Crystal record: Nb2As (I4/mmm)

Nb2As was derived from Ti2As (I4/mmm; itself a constructed crystal) by replacing Ti by Nb.

Method
Our DFT code relaxed the cell in r2SCAN, with our DFT code's soft PAW datasets, plane waves to 500 eV, Gaussian smearing of 0.1 eV. A copy was also relaxed with the hybrid HSE06 (our DFT code), PBEsol (our DFT code) and the machine-learned potential PET-OMat-S.

Computing times, on virtual CPUs of a shared AMD EPYC server
Method | k-points | One run
r2SCAN (our DFT code) | 10×10×10 | 48 s on 1 CPU
r2SCAN (VASP) | 10×10×10 | not given
PBEsol (our DFT code) | 10×10×10 | 25 s on 1 CPU
MS2 (VASP) | 10×10×10 | not given
MS-B86bl (VASP) | 10×10×10 | not given
HISS (our DFT code) | 8×8×8 | 33 s on 6 CPUs
HSE06 (our DFT code) | 8×8×8 | 30 s on 6 CPUs
PET-OMat-S | n/a | under 1 s on 1 CPU
One run is the wall time to compute the 6-atom cell from scratch, at fixed geometry with those k-points, plus any analysis of its bands, orbitals and charges, which differs between methods.

A machine-learned potential finds that this structure, once disturbed, distorts and gains at least 16 meV per atom. HSE06 tends to make a metal's bands too wide and its moments too large, so a GGA is often nearer to measurement. The density of states is a broadened average over interpolated bands, and can be 20% or more from the value at the Fermi level itself.

Structure
data_Nb2As
_symmetry_space_group_name_H-M 'I4/mmm'
_symmetry_Int_Tables_number 139
_cell_length_a 3.849
_cell_length_b 3.849
_cell_length_c 13.958
_cell_angle_alpha 90
_cell_angle_beta 90
_cell_angle_gamma 90
loop_
_atom_site_label
_atom_site_fract_x
_atom_site_fract_y
_atom_site_fract_z
Nb1 0 0.5 0
Nb2 0 0 0.1712
As1 0 0 0.3587

Properties
Method | Formation energy (eV/atom) | Volume per atom (Å³) | Density of states at E_F (states/eV per atom) | Highest phonon at Γ (cm⁻¹)
r2SCAN | −0.512 | 17.24 | 0.66 | 297
HSE06 | −0.581 | 16.97 | 0.53 | 310
PBEsol | −0.474 | 16.80 | 0.71 | 299
PET-OMat-S | −0.412 | 17.53 | n/a | 282

It has no band gap in r2SCAN, and the states at the Fermi level are mainly Nb d. It has none in HISS or HSE06 either.

Stability
At 0 K, r2SCAN finds no imaginary vibration at the zone centre, though PBEsol finds it unstable against strain.